Relaxed surfaces of BS (P63/mmc)

Miller indices refer to the conventional cell with roughly a = 3.0 Å, c = 13.4 Å. A slab's termination, or an adsorbate's site, needn't be the most stable one. Unless it was free, the lattice is the bulk crystal's, which may come from another functional.

A (0001) slab (4 B and 4 S atoms), relaxed in r2SCAN+rVV10:
8
Lattice="3.0348 0 0 -1.5174 2.6282 0 0 0 23.8991" pbc="T T F"
S 0 1.752 6.799
B 1.517 0.876 7.644
B 1.517 0.876 9.368
S 0 1.752 10.213
S 1.517 0.876 13.686
B 0 1.752 14.531
B 0 1.752 16.255
S 1.517 0.876 17.1
